Relaxed structures from a DFT study of an adlayer of atomic I on N/Ti-terminated TiN(100)

They can include metastable forms and reference structures, such as a clean host or a free molecule. Learned potentials proposed many of the starting structures, and made any amorphous part.

A slab (I6N48Ti48), relaxed in rev-vdW-DF2 with the first 48 atoms held:
102
Lattice="10.7848 0 0 -4.148 9.9552 0 0 0 22.5" pbc="T T F"
N 0.01 0 6
Ti 2.084 0.415 6
N 4.158 0.83 6
Ti 6.232 1.244 6
N 8.306 1.659 6
Ti -0.405 2.074 6
N 1.669 2.489 6
Ti 3.743 2.904 6
N 5.817 3.318 6
Ti 7.891 3.733 6
N -0.82 4.148 6
Ti 1.254 4.563 6
N 3.328 4.978 6
Ti 5.402 5.392 6
N 7.476 5.807 6
Ti -1.234 6.222 6
N 0.84 6.637 6
Ti 2.914 7.052 6
N 4.988 7.466 6
Ti 7.062 7.881 6
N -1.649 8.296 6
Ti 0.425 8.711 6
N 2.499 9.126 6
Ti 4.573 9.54 6
Ti 0.01 0 8.115
N 2.084 0.415 8.115
Ti 4.158 0.83 8.115
N 6.232 1.244 8.115
Ti 8.306 1.659 8.115
N -0.405 2.074 8.115
Ti 1.669 2.489 8.115
N 3.743 2.904 8.115
Ti 5.817 3.318 8.115
N 7.891 3.733 8.115
Ti -0.82 4.148 8.115
N 1.254 4.563 8.115
Ti 3.328 4.978 8.115
N 5.402 5.392 8.115
Ti 7.476 5.807 8.115
N -1.234 6.222 8.115
Ti 0.84 6.637 8.115
N 2.914 7.052 8.115
Ti 4.988 7.466 8.115
N 7.062 7.881 8.115
Ti -1.649 8.296 8.115
N 0.425 8.711 8.115
Ti 2.499 9.126 8.115
N 4.573 9.54 8.115
Ti 2.084 0.415 10.215
Ti 6.259 1.226 10.225
Ti -0.405 2.074 10.215
Ti 3.716 2.922 10.225
Ti 7.891 3.733 10.215
Ti 1.282 4.545 10.225
Ti 5.402 5.392 10.215
Ti -1.262 6.24 10.225
Ti 2.914 7.051 10.215
Ti 7.089 7.863 10.225
Ti 0.425 8.711 10.215
Ti 4.545 9.559 10.225
N 4.162 0.835 10.261
N 8.308 1.662 10.261
N 1.667 2.486 10.261
N 5.813 3.313 10.261
N -0.816 4.153 10.261
N 3.33 4.98 10.261
N 7.474 5.804 10.261
N 0.836 6.631 10.261
N 4.991 7.472 10.261
N -1.647 8.299 10.261
N 2.497 9.123 10.261
N -4.142 9.95 10.261
Ti 0.012 0.003 12.257
N 2.084 0.415 12.277
Ti 4.156 0.826 12.257
N 6.223 1.25 12.336
N -0.405 2.074 12.277
N 3.751 2.898 12.336
Ti 5.819 3.322 12.257
N 7.891 3.733 12.277
Ti -0.823 4.144 12.257
N 1.246 4.569 12.336
N 5.402 5.392 12.277
N -1.226 6.216 12.336
Ti 0.842 6.64 12.257
N 2.913 7.051 12.277
Ti 4.985 7.463 12.257
N 7.053 7.887 12.336
N 0.425 8.711 12.277
N 4.581 9.535 12.336
Ti 8.314 1.671 12.441
Ti 1.661 2.477 12.441
Ti 3.336 4.989 12.441
Ti 7.468 5.796 12.441
Ti -1.642 8.308 12.441
Ti 2.49 9.114 12.441
I 8.495 1.942 15.094
I 1.48 2.204 15.094
I 3.517 5.261 15.094
I 7.287 5.523 15.094
I -1.46 8.58 15.094
I 2.309 8.842 15.094

A slab (I7N48Ti48), relaxed in rev-vdW-DF2 with the first 48 atoms held:
103
Lattice="10.7848 0 0 -4.148 9.9552 0 0 0 22.5" pbc="T T F"
N 0.01 0 6
Ti 2.084 0.415 6
N 4.158 0.83 6
Ti 6.232 1.244 6
N 8.306 1.659 6
Ti -0.405 2.074 6
N 1.669 2.489 6
Ti 3.743 2.904 6
N 5.817 3.318 6
Ti 7.891 3.733 6
N -0.82 4.148 6
Ti 1.254 4.563 6
N 3.328 4.978 6
Ti 5.402 5.392 6
N 7.476 5.807 6
Ti -1.234 6.222 6
N 0.84 6.637 6
Ti 2.914 7.052 6
N 4.988 7.466 6
Ti 7.062 7.881 6
N -1.649 8.296 6
Ti 0.425 8.711 6
N 2.499 9.126 6
Ti 4.573 9.54 6
Ti 0.01 0 8.115
N 2.084 0.415 8.115
Ti 4.158 0.83 8.115
N 6.232 1.244 8.115
Ti 8.306 1.659 8.115
N -0.405 2.074 8.115
Ti 1.669 2.489 8.115
N 3.743 2.904 8.115
Ti 5.817 3.318 8.115
N 7.891 3.733 8.115
Ti -0.82 4.148 8.115
N 1.254 4.563 8.115
Ti 3.328 4.978 8.115
N 5.402 5.392 8.115
Ti 7.476 5.807 8.115
N -1.234 6.222 8.115
Ti 0.84 6.637 8.115
N 2.914 7.052 8.115
Ti 4.988 7.466 8.115
N 7.062 7.881 8.115
Ti -1.649 8.296 8.115
N 0.425 8.711 8.115
Ti 2.499 9.126 8.115
N 4.573 9.54 8.115
Ti 2.096 0.397 10.225
Ti 6.215 1.218 10.215
Ti -0.393 2.066 10.211
Ti 3.731 2.911 10.211
Ti 7.908 3.759 10.215
Ti 1.242 4.581 10.225
Ti 5.391 5.401 10.211
Ti -1.245 6.206 10.236
Ti 2.892 7.056 10.225
Ti 7.083 7.876 10.225
Ti 0.435 8.726 10.236
Ti 4.584 9.532 10.211
N 4.157 0.836 10.262
N 8.305 1.66 10.256
N 1.669 2.489 10.267
N 5.818 3.318 10.255
N -0.819 4.142 10.262
N 3.318 4.985 10.254
N 7.471 5.806 10.262
N 0.83 6.643 10.289
N 4.988 7.466 10.267
N -1.64 8.29 10.289
N 2.504 9.127 10.262
N -4.127 9.948 10.253
Ti 8.318 1.651 12.247
Ti 5.807 3.325 12.246
N 2.1 0.408 12.306
N 6.245 1.264 12.317
N -0.398 2.04 12.273
Ti 1.668 2.49 12.272
N 3.737 2.936 12.273
N 7.878 3.713 12.317
N 1.239 4.57 12.307
N 5.37 5.386 12.273
N -1.27 6.169 12.28
N 2.901 7.063 12.307
Ti 4.986 7.467 12.272
N 7.074 7.869 12.306
N 0.46 8.764 12.28
N 4.606 9.547 12.273
Ti 4.159 0.862 12.436
Ti -0.823 4.116 12.435
Ti 3.312 4.988 12.442
Ti 7.447 5.793 12.436
Ti 0.821 6.649 12.38
Ti -1.628 8.282 12.378
Ti 2.527 9.141 12.435
Ti -4.119 9.943 12.44
I -0.396 7.461 14.943
I 3.957 1.287 15.083
I -0.616 3.679 15.082
I 3.26 5.024 15.094
I 6.977 5.815 15.083
I 3.011 9.119 15.082
I -4.061 9.904 15.091

A slab (I7N48Ti48), relaxed in rev-vdW-DF2 with the first 48 atoms held:
103
Lattice="10.7848 0 0 -4.148 9.9552 0 0 0 22.5" pbc="T T F"
N 0.01 0 6
Ti 2.084 0.415 6
N 4.158 0.83 6
Ti 6.232 1.244 6
N 8.306 1.659 6
Ti -0.405 2.074 6
N 1.669 2.489 6
Ti 3.743 2.904 6
N 5.817 3.318 6
Ti 7.891 3.733 6
N -0.82 4.148 6
Ti 1.254 4.563 6
N 3.328 4.978 6
Ti 5.402 5.392 6
N 7.476 5.807 6
Ti -1.234 6.222 6
N 0.84 6.637 6
Ti 2.914 7.052 6
N 4.988 7.466 6
Ti 7.062 7.881 6
N -1.649 8.296 6
Ti 0.425 8.711 6
N 2.499 9.126 6
Ti 4.573 9.54 6
Ti 0.01 0 8.115
N 2.084 0.415 8.115
Ti 4.158 0.83 8.115
N 6.232 1.244 8.115
Ti 8.306 1.659 8.115
N -0.405 2.074 8.115
Ti 1.669 2.489 8.115
N 3.743 2.904 8.115
Ti 5.817 3.318 8.115
N 7.891 3.733 8.115
Ti -0.82 4.148 8.115
N 1.254 4.563 8.115
Ti 3.328 4.978 8.115
N 5.402 5.392 8.115
Ti 7.476 5.807 8.115
N -1.234 6.222 8.115
Ti 0.84 6.637 8.115
N 2.914 7.052 8.115
Ti 4.988 7.466 8.115
N 7.062 7.881 8.115
Ti -1.649 8.296 8.115
N 0.425 8.711 8.115
Ti 2.499 9.126 8.115
N 4.573 9.54 8.115
Ti 2.096 0.412 10.213
Ti 6.213 1.219 10.221
Ti -0.399 2.072 10.213
Ti 3.734 2.911 10.213
Ti 7.907 3.76 10.221
Ti 1.247 4.588 10.234
Ti 5.392 5.399 10.213
Ti -1.23 6.198 10.232
Ti 2.887 7.048 10.234
Ti 7.069 7.871 10.213
Ti 0.449 8.716 10.232
Ti 4.577 9.535 10.213
N -4.132 9.951 10.241
N 4.159 0.831 10.258
N 8.304 1.661 10.265
N 1.668 2.494 10.264
N 5.819 3.317 10.257
N -0.817 4.143 10.271
N 3.32 4.983 10.263
N 7.475 5.806 10.258
N 0.833 6.641 10.28
N 4.983 7.465 10.264
N -1.641 8.291 10.271
N 2.504 9.125 10.271
Ti 5.81 3.323 12.246
N 2.091 0.409 12.279
N 6.235 1.264 12.318
Ti 8.316 1.652 12.273
N -0.393 2.039 12.268
Ti 1.672 2.483 12.267
N 3.74 2.916 12.277
N 7.874 3.723 12.318
N 1.246 4.566 12.333
N 5.39 5.39 12.277
N -1.263 6.199 12.302
N 2.908 7.058 12.333
Ti 4.994 7.466 12.267
N 7.069 7.876 12.279
Ti -1.647 8.294 12.28
N 0.435 8.746 12.302
N 4.61 9.543 12.268
Ti 4.149 0.84 12.441
Ti -0.826 4.11 12.43
Ti 7.463 5.811 12.441
Ti 2.532 9.146 12.43
Ti -4.121 9.944 12.414
Ti 3.326 4.979 12.464
Ti 0.815 6.653 12.453
I 3.84 1.045 15.085
I -0.813 3.502 15.08
I 3.492 4.868 15.11
I 7.155 6.018 15.085
I 0.24 7.036 15.076
I 3.099 9.366 15.08
I -3.991 9.858 15.062

A slab (I7N48Ti48), relaxed in rev-vdW-DF2 with the first 48 atoms held:
103
Lattice="10.7848 0 0 -4.148 9.9552 0 0 0 22.5" pbc="T T F"
N 0.01 0 6
Ti 2.084 0.415 6
N 4.158 0.83 6
Ti 6.232 1.244 6
N 8.306 1.659 6
Ti -0.405 2.074 6
N 1.669 2.489 6
Ti 3.743 2.904 6
N 5.817 3.318 6
Ti 7.891 3.733 6
N -0.82 4.148 6
Ti 1.254 4.563 6
N 3.328 4.978 6
Ti 5.402 5.392 6
N 7.476 5.807 6
Ti -1.234 6.222 6
N 0.84 6.637 6
Ti 2.914 7.052 6
N 4.988 7.466 6
Ti 7.062 7.881 6
N -1.649 8.296 6
Ti 0.425 8.711 6
N 2.499 9.126 6
Ti 4.573 9.54 6
Ti 0.01 0 8.115
N 2.084 0.415 8.115
Ti 4.158 0.83 8.115
N 6.232 1.244 8.115
Ti 8.306 1.659 8.115
N -0.405 2.074 8.115
Ti 1.669 2.489 8.115
N 3.743 2.904 8.115
Ti 5.817 3.318 8.115
N 7.891 3.733 8.115
Ti -0.82 4.148 8.115
N 1.254 4.563 8.115
Ti 3.328 4.978 8.115
N 5.402 5.392 8.115
Ti 7.476 5.807 8.115
N -1.234 6.222 8.115
Ti 0.84 6.637 8.115
N 2.914 7.052 8.115
Ti 4.988 7.466 8.115
N 7.062 7.881 8.115
Ti -1.649 8.296 8.115
N 0.425 8.711 8.115
Ti 2.499 9.126 8.115
N 4.573 9.54 8.115
N 0.004 0.004 10.242
Ti 2.08 0.42 10.212
Ti 6.207 1.239 10.232
Ti -0.413 2.085 10.213
Ti 3.769 2.906 10.233
Ti 7.886 3.757 10.232
Ti 1.265 4.556 10.213
Ti 5.41 5.367 10.233
Ti -1.251 6.194 10.22
Ti 2.924 7.045 10.213
Ti 7.055 7.883 10.212
Ti 0.444 8.736 10.22
Ti 4.56 9.544 10.213
N 4.152 0.83 10.271
N 8.298 1.664 10.271
N 1.674 2.49 10.264
N 5.823 3.314 10.28
N -0.818 4.149 10.258
N 3.337 4.972 10.264
N 7.474 5.812 10.271
N 0.838 6.638 10.257
N 4.988 7.462 10.264
N -1.647 8.294 10.264
N 2.498 9.124 10.258
Ti 0.848 6.632 12.245
N 2.047 0.412 12.268
N 6.221 1.209 12.301
Ti 8.304 1.661 12.281
N -0.413 2.079 12.279
Ti 1.662 2.49 12.267
N 3.749 2.896 12.333
N 7.92 3.757 12.301
N 1.267 4.565 12.277
N 5.412 5.389 12.333
N -1.218 6.233 12.317
N 2.916 7.038 12.277
Ti 4.984 7.472 12.267
N 7.049 7.916 12.268
Ti -1.659 8.302 12.271
N 0.421 8.691 12.317
N 4.565 9.546 12.279
Ti 10.778 0.011 12.414
Ti 4.124 0.809 12.433
Ti -0.807 4.145 12.441
Ti 7.481 5.845 12.433
Ti 2.506 9.116 12.441
Ti 5.842 3.302 12.452
Ti 3.331 4.975 12.464
I 10.645 0.099 15.063
I 3.557 0.584 15.08
I 6.423 2.915 15.074
I -0.498 3.94 15.085
I 3.168 5.084 15.11
I 7.476 6.458 15.08
I 2.815 8.909 15.085

A slab (I7N48Ti48), relaxed in rev-vdW-DF2 with the first 48 atoms held:
103
Lattice="10.7848 0 0 -4.148 9.9552 0 0 0 22.5" pbc="T T F"
N 0.01 0 6
Ti 2.084 0.415 6
N 4.158 0.83 6
Ti 6.232 1.244 6
N 8.306 1.659 6
Ti -0.405 2.074 6
N 1.669 2.489 6
Ti 3.743 2.904 6
N 5.817 3.318 6
Ti 7.891 3.733 6
N -0.82 4.148 6
Ti 1.254 4.563 6
N 3.328 4.978 6
Ti 5.402 5.392 6
N 7.476 5.807 6
Ti -1.234 6.222 6
N 0.84 6.637 6
Ti 2.914 7.052 6
N 4.988 7.466 6
Ti 7.062 7.881 6
N -1.649 8.296 6
Ti 0.425 8.711 6
N 2.499 9.126 6
Ti 4.573 9.54 6
Ti 0.01 0 8.115
N 2.084 0.415 8.115
Ti 4.158 0.83 8.115
N 6.232 1.244 8.115
Ti 8.306 1.659 8.115
N -0.405 2.074 8.115
Ti 1.669 2.489 8.115
N 3.743 2.904 8.115
Ti 5.817 3.318 8.115
N 7.891 3.733 8.115
Ti -0.82 4.148 8.115
N 1.254 4.563 8.115
Ti 3.328 4.978 8.115
N 5.402 5.392 8.115
Ti 7.476 5.807 8.115
N -1.234 6.222 8.115
Ti 0.84 6.637 8.115
N 2.914 7.052 8.115
Ti 4.988 7.466 8.115
N 7.062 7.881 8.115
Ti -1.649 8.296 8.115
N 0.425 8.711 8.115
Ti 2.499 9.126 8.115
N 4.573 9.54 8.115
Ti 2.073 0.399 10.236
Ti 6.211 1.249 10.225
Ti -0.384 2.069 10.225
Ti 3.754 2.92 10.236
Ti 7.903 3.725 10.211
Ti 1.267 4.545 10.225
Ti 5.385 5.366 10.215
Ti -1.222 6.215 10.211
Ti 2.902 7.059 10.211
Ti 7.079 7.908 10.215
Ti 0.412 8.729 10.225
Ti 4.561 9.549 10.211
N 4.148 0.836 10.289
N 8.306 1.659 10.266
N 1.679 2.482 10.289
N 5.823 3.32 10.262
N -0.809 4.141 10.253
N 3.328 4.984 10.262
N 7.476 5.808 10.255
N 0.839 6.637 10.266
N 4.988 7.466 10.256
N -1.648 8.29 10.262
N 2.488 9.133 10.253
N -4.144 9.954 10.262
Ti 7.487 5.8 12.246
Ti 4.976 7.474 12.247
N 2.048 0.362 12.28
N 6.219 1.256 12.306
Ti 8.306 1.659 12.272
N -0.392 2.062 12.306
N 3.778 2.957 12.28
N 7.925 3.74 12.273
N 1.27 4.556 12.306
N 5.416 5.412 12.316
N -1.227 6.189 12.273
Ti 0.84 6.637 12.272
N 2.906 7.085 12.273
N 7.049 7.861 12.316
N 0.409 8.718 12.306
N 4.539 9.534 12.273
Ti 4.138 0.843 12.378
Ti 1.688 2.476 12.379
Ti 5.846 3.333 12.436
Ti -0.802 4.136 12.441
Ti 3.331 5.009 12.436
Ti -1.652 8.264 12.436
Ti 2.481 9.137 12.442
Ti 6.619 9.941 12.436
I 2.918 1.657 14.942
I 10.29 0.007 15.082
I 6.324 3.312 15.082
I -0.743 4.097 15.093
I 3.128 5.441 15.082
I -1.449 7.831 15.082
I 2.425 9.175 15.093

A slab (I8N48Ti48), relaxed in rev-vdW-DF2 with the first 48 atoms held:
104
Lattice="10.7848 0 0 -4.148 9.9552 0 0 0 22.5" pbc="T T F"
N 0.01 0 6
Ti 2.084 0.415 6
N 4.158 0.83 6
Ti 6.232 1.244 6
N 8.306 1.659 6
Ti -0.405 2.074 6
N 1.669 2.489 6
Ti 3.743 2.904 6
N 5.817 3.318 6
Ti 7.891 3.733 6
N -0.82 4.148 6
Ti 1.254 4.563 6
N 3.328 4.978 6
Ti 5.402 5.392 6
N 7.476 5.807 6
Ti -1.234 6.222 6
N 0.84 6.637 6
Ti 2.914 7.052 6
N 4.988 7.466 6
Ti 7.062 7.881 6
N -1.649 8.296 6
Ti 0.425 8.711 6
N 2.499 9.126 6
Ti 4.573 9.54 6
Ti 0.01 0 8.115
N 2.084 0.415 8.115
Ti 4.158 0.83 8.115
N 6.232 1.244 8.115
Ti 8.306 1.659 8.115
N -0.405 2.074 8.115
Ti 1.669 2.489 8.115
N 3.743 2.904 8.115
Ti 5.817 3.318 8.115
N 7.891 3.733 8.115
Ti -0.82 4.148 8.115
N 1.254 4.563 8.115
Ti 3.328 4.978 8.115
N 5.402 5.392 8.115
Ti 7.476 5.807 8.115
N -1.234 6.222 8.115
Ti 0.84 6.637 8.115
N 2.914 7.052 8.115
Ti 4.988 7.466 8.115
N 7.062 7.881 8.115
Ti -1.649 8.296 8.115
N 0.425 8.711 8.115
Ti 2.499 9.126 8.115
N 4.573 9.54 8.115
Ti 2.092 0.392 10.226
Ti 6.213 1.229 10.232
Ti -0.403 2.068 10.21
Ti 3.767 2.905 10.226
Ti 7.885 3.733 10.209
N -0.82 4.148 10.231
Ti 1.26 4.563 10.21
Ti 5.378 5.391 10.226
Ti -1.236 6.228 10.209
Ti 2.933 7.067 10.232
Ti 7.054 7.904 10.226
Ti 0.432 8.735 10.232
Ti 4.566 9.517 10.232
N 0.008 0.001 10.261
N 4.153 0.833 10.272
N 8.301 1.652 10.263
N 1.674 2.486 10.269
N 5.819 3.317 10.261
N 3.327 4.979 10.261
N 7.472 5.81 10.269
N 0.844 6.644 10.263
N 4.993 7.463 10.272
N -1.647 8.295 10.261
N 2.499 9.126 10.27
N 2.064 0.404 12.296
N 6.228 1.244 12.317
Ti 8.307 1.661 12.262
N -0.409 2.091 12.268
Ti 1.66 2.495 12.281
N 3.745 2.926 12.296
N 7.909 3.736 12.268
N 1.237 4.56 12.268
N 5.4 5.37 12.296
Ti 7.486 5.801 12.28
N -1.23 6.205 12.268
Ti 0.838 6.635 12.262
N 2.917 7.053 12.317
N 7.081 7.892 12.296
N 0.424 8.714 12.317
N 4.573 9.537 12.317
Ti 0.013 0.038 12.418
Ti 4.13 0.848 12.416
Ti 5.851 3.336 12.419
Ti -0.819 4.148 12.381
Ti 3.295 4.96 12.418
Ti 5.016 7.448 12.416
Ti -1.653 8.258 12.419
Ti 2.499 9.126 12.486
I -0.152 0.54 15.084
I 3.577 1.217 15.079
I 6.378 3.381 15.084
I -0.818 4.147 15.054
I 2.768 4.919 15.084
I 5.562 7.084 15.08
I -1.491 7.755 15.084
I 2.496 9.127 15.138

A slab (I8N48Ti48), relaxed in rev-vdW-DF2 with the first 48 atoms held:
104
Lattice="10.7848 0 0 -4.148 9.9552 0 0 0 22.5" pbc="T T F"
N 0.01 0 6
Ti 2.084 0.415 6
N 4.158 0.83 6
Ti 6.232 1.244 6
N 8.306 1.659 6
Ti -0.405 2.074 6
N 1.669 2.489 6
Ti 3.743 2.904 6
N 5.817 3.318 6
Ti 7.891 3.733 6
N -0.82 4.148 6
Ti 1.254 4.563 6
N 3.328 4.978 6
Ti 5.402 5.392 6
N 7.476 5.807 6
Ti -1.234 6.222 6
N 0.84 6.637 6
Ti 2.914 7.052 6
N 4.988 7.466 6
Ti 7.062 7.881 6
N -1.649 8.296 6
Ti 0.425 8.711 6
N 2.499 9.126 6
Ti 4.573 9.54 6
Ti 0.01 0 8.115
N 2.084 0.415 8.115
Ti 4.158 0.83 8.115
N 6.232 1.244 8.115
Ti 8.306 1.659 8.115
N -0.405 2.074 8.115
Ti 1.669 2.489 8.115
N 3.743 2.904 8.115
Ti 5.817 3.318 8.115
N 7.891 3.733 8.115
Ti -0.82 4.148 8.115
N 1.254 4.563 8.115
Ti 3.328 4.978 8.115
N 5.402 5.392 8.115
Ti 7.476 5.807 8.115
N -1.234 6.222 8.115
Ti 0.84 6.637 8.115
N 2.914 7.052 8.115
Ti 4.988 7.466 8.115
N 7.062 7.881 8.115
Ti -1.649 8.296 8.115
N 0.425 8.711 8.115
Ti 2.499 9.126 8.115
N 4.573 9.54 8.115
N 0.01 0 10.249
Ti 2.083 0.402 10.221
Ti 6.223 1.232 10.224
Ti -0.416 2.068 10.221
Ti 3.755 2.91 10.221
Ti 7.899 3.746 10.224
Ti 1.256 4.576 10.221
Ti 5.401 5.379 10.221
Ti -1.242 6.21 10.224
Ti 2.902 7.045 10.221
Ti 7.073 7.887 10.221
Ti 0.433 8.723 10.224
Ti 4.574 9.553 10.221
N 4.154 0.832 10.259
N 8.3 1.663 10.281
N 1.669 2.489 10.273
N 5.823 3.314 10.28
N -0.816 4.146 10.259
N 3.328 4.978 10.251
N 7.473 5.81 10.259
N 0.833 6.641 10.28
N 4.988 7.466 10.273
N -1.643 8.292 10.281
N 2.503 9.123 10.259
N 2.074 0.403 12.287
N 6.211 1.212 12.276
N -0.411 2.06 12.287
Ti 1.669 2.488 12.284
N 3.75 2.917 12.289
N 7.913 3.765 12.276
N 1.264 4.574 12.289
N 5.393 5.381 12.289
N -1.257 6.19 12.276
N 2.907 7.038 12.289
Ti 4.988 7.466 12.284
N 7.068 7.895 12.287
N 0.446 8.744 12.276
N 4.583 9.552 12.287
Ti 0.01 0 12.425
Ti 4.138 0.841 12.413
Ti 8.289 1.67 12.356
Ti 5.834 3.307 12.36
Ti -0.8 4.134 12.414
Ti 3.328 4.978 12.429
Ti 7.458 5.821 12.413
Ti 0.823 6.648 12.36
Ti -1.632 8.285 12.356
Ti 2.519 9.114 12.413
I 7.042 2.5 14.959
I -0.387 7.456 14.959
I 0.009 0 15.087
I 3.65 1.155 15.067
I -0.326 3.806 15.068
I 3.328 4.978 15.09
I 6.982 6.149 15.068
I 3.005 8.801 15.068

A slab (I8N48Ti48), relaxed in rev-vdW-DF2 with the first 48 atoms held:
104
Lattice="10.7848 0 0 -4.148 9.9552 0 0 0 22.5" pbc="T T F"
N 0.01 0 6
Ti 2.084 0.415 6
N 4.158 0.83 6
Ti 6.232 1.244 6
N 8.306 1.659 6
Ti -0.405 2.074 6
N 1.669 2.489 6
Ti 3.743 2.904 6
N 5.817 3.318 6
Ti 7.891 3.733 6
N -0.82 4.148 6
Ti 1.254 4.563 6
N 3.328 4.978 6
Ti 5.402 5.392 6
N 7.476 5.807 6
Ti -1.234 6.222 6
N 0.84 6.637 6
Ti 2.914 7.052 6
N 4.988 7.466 6
Ti 7.062 7.881 6
N -1.649 8.296 6
Ti 0.425 8.711 6
N 2.499 9.126 6
Ti 4.573 9.54 6
Ti 0.01 0 8.115
N 2.084 0.415 8.115
Ti 4.158 0.83 8.115
N 6.232 1.244 8.115
Ti 8.306 1.659 8.115
N -0.405 2.074 8.115
Ti 1.669 2.489 8.115
N 3.743 2.904 8.115
Ti 5.817 3.318 8.115
N 7.891 3.733 8.115
Ti -0.82 4.148 8.115
N 1.254 4.563 8.115
Ti 3.328 4.978 8.115
N 5.402 5.392 8.115
Ti 7.476 5.807 8.115
N -1.234 6.222 8.115
Ti 0.84 6.637 8.115
N 2.914 7.052 8.115
Ti 4.988 7.466 8.115
N 7.062 7.881 8.115
Ti -1.649 8.296 8.115
N 0.425 8.711 8.115
Ti 2.499 9.126 8.115
N 4.573 9.54 8.115
N 0.01 0 10.232
Ti 2.09 0.415 10.21
Ti 6.208 1.242 10.227
Ti -0.406 2.08 10.209
Ti 3.762 2.919 10.232
Ti 7.884 3.756 10.227
Ti 1.261 4.587 10.232
Ti 5.395 5.369 10.232
Ti -1.227 6.199 10.227
Ti 2.894 7.036 10.232
Ti 7.063 7.875 10.21
Ti 0.449 8.713 10.227
Ti 4.567 9.54 10.209
N 4.157 0.831 10.261
N 8.302 1.662 10.269
N 1.674 2.495 10.263
N 5.822 3.315 10.271
N -0.818 4.147 10.262
N 3.328 4.978 10.27
N 7.474 5.808 10.261
N 0.835 6.64 10.272
N 4.983 7.46 10.263
N -1.645 8.293 10.269
N 2.5 9.124 10.262
N 2.067 0.412 12.268
N 6.23 1.223 12.297
Ti 8.315 1.653 12.279
N -0.4 2.056 12.268
Ti 1.669 2.487 12.262
N 3.747 2.905 12.317
N 7.91 3.743 12.297
N 1.254 4.566 12.318
N 5.402 5.389 12.317
N -1.254 6.211 12.297
N 2.91 7.051 12.318
Ti 4.988 7.467 12.262
N 7.057 7.898 12.268
Ti -1.658 8.302 12.281
N 0.427 8.734 12.297
N 4.591 9.543 12.268
Ti 0.01 0 12.382
Ti 4.125 0.812 12.418
Ti 5.844 3.3 12.416
Ti -0.822 4.109 12.421
Ti 7.48 5.844 12.418
Ti 0.811 6.656 12.419
Ti 2.533 9.143 12.421
Ti 3.327 4.978 12.484
I 3.601 0.769 15.084
I 6.384 2.941 15.082
I -0.666 3.598 15.084
I 3.324 4.979 15.139
I 7.319 6.345 15.084
I 0.263 7.021 15.08
I 3.066 9.197 15.084
I -4.129 9.95 15.053

A slab (I8N48Ti48), relaxed in rev-vdW-DF2 with the first 48 atoms held:
104
Lattice="10.7848 0 0 -4.148 9.9552 0 0 0 22.5" pbc="T T F"
N 0.01 0 6
Ti 2.084 0.415 6
N 4.158 0.83 6
Ti 6.232 1.244 6
N 8.306 1.659 6
Ti -0.405 2.074 6
N 1.669 2.489 6
Ti 3.743 2.904 6
N 5.817 3.318 6
Ti 7.891 3.733 6
N -0.82 4.148 6
Ti 1.254 4.563 6
N 3.328 4.978 6
Ti 5.402 5.392 6
N 7.476 5.807 6
Ti -1.234 6.222 6
N 0.84 6.637 6
Ti 2.914 7.052 6
N 4.988 7.466 6
Ti 7.062 7.881 6
N -1.649 8.296 6
Ti 0.425 8.711 6
N 2.499 9.126 6
Ti 4.573 9.54 6
Ti 0.01 0 8.115
N 2.084 0.415 8.115
Ti 4.158 0.83 8.115
N 6.232 1.244 8.115
Ti 8.306 1.659 8.115
N -0.405 2.074 8.115
Ti 1.669 2.489 8.115
N 3.743 2.904 8.115
Ti 5.817 3.318 8.115
N 7.891 3.733 8.115
Ti -0.82 4.148 8.115
N 1.254 4.563 8.115
Ti 3.328 4.978 8.115
N 5.402 5.392 8.115
Ti 7.476 5.807 8.115
N -1.234 6.222 8.115
Ti 0.84 6.637 8.115
N 2.914 7.052 8.115
Ti 4.988 7.466 8.115
N 7.062 7.881 8.115
Ti -1.649 8.296 8.115
N 0.425 8.711 8.115
Ti 2.499 9.126 8.115
N 4.573 9.54 8.115
Ti 2.086 0.428 10.221
N 4.158 0.83 10.25
Ti 6.23 1.232 10.221
Ti -0.413 2.062 10.224
Ti 3.732 2.897 10.221
Ti 7.902 3.74 10.221
Ti 1.263 4.575 10.224
Ti 5.404 5.405 10.221
N 7.476 5.807 10.25
Ti -1.236 6.209 10.221
Ti 2.905 7.039 10.224
Ti 7.05 7.875 10.221
Ti 0.436 8.717 10.221
Ti 4.581 9.553 10.224
N 8.302 1.662 10.258
N 1.663 2.493 10.28
N 5.817 3.318 10.273
N -0.814 4.144 10.28
N 3.332 4.975 10.258
N 0.836 6.639 10.259
N 4.982 7.471 10.28
N -1.649 8.296 10.273
N 2.505 9.122 10.28
N -4.135 9.953 10.259
N 2.095 0.426 12.288
N 6.221 1.233 12.288
N -0.427 2.041 12.276
N 3.737 2.89 12.288
Ti 5.817 3.319 12.284
N 7.898 3.747 12.287
N 1.276 4.596 12.276
N 5.413 5.404 12.288
N -1.245 6.211 12.288
N 2.891 7.019 12.276
N 7.055 7.867 12.288
Ti -1.65 8.296 12.284
N 0.431 8.725 12.288
N 4.595 9.574 12.276
Ti 4.158 0.83 12.428
Ti 8.287 1.672 12.414
Ti 1.654 2.499 12.358
Ti -0.803 4.137 12.358
Ti 3.347 4.966 12.412
Ti 7.476 5.807 12.428
Ti 0.82 6.65 12.414
Ti 4.972 7.477 12.358
Ti 2.515 9.115 12.358
Ti -4.12 9.943 12.413
I 0.426 3.317 14.957
I 3.74 8.297 14.957
I 4.16 0.83 15.09
I 7.807 1.993 15.068
I 3.826 4.647 15.067
I 7.476 5.806 15.089
I 0.338 6.969 15.068
I -3.64 9.621 15.067
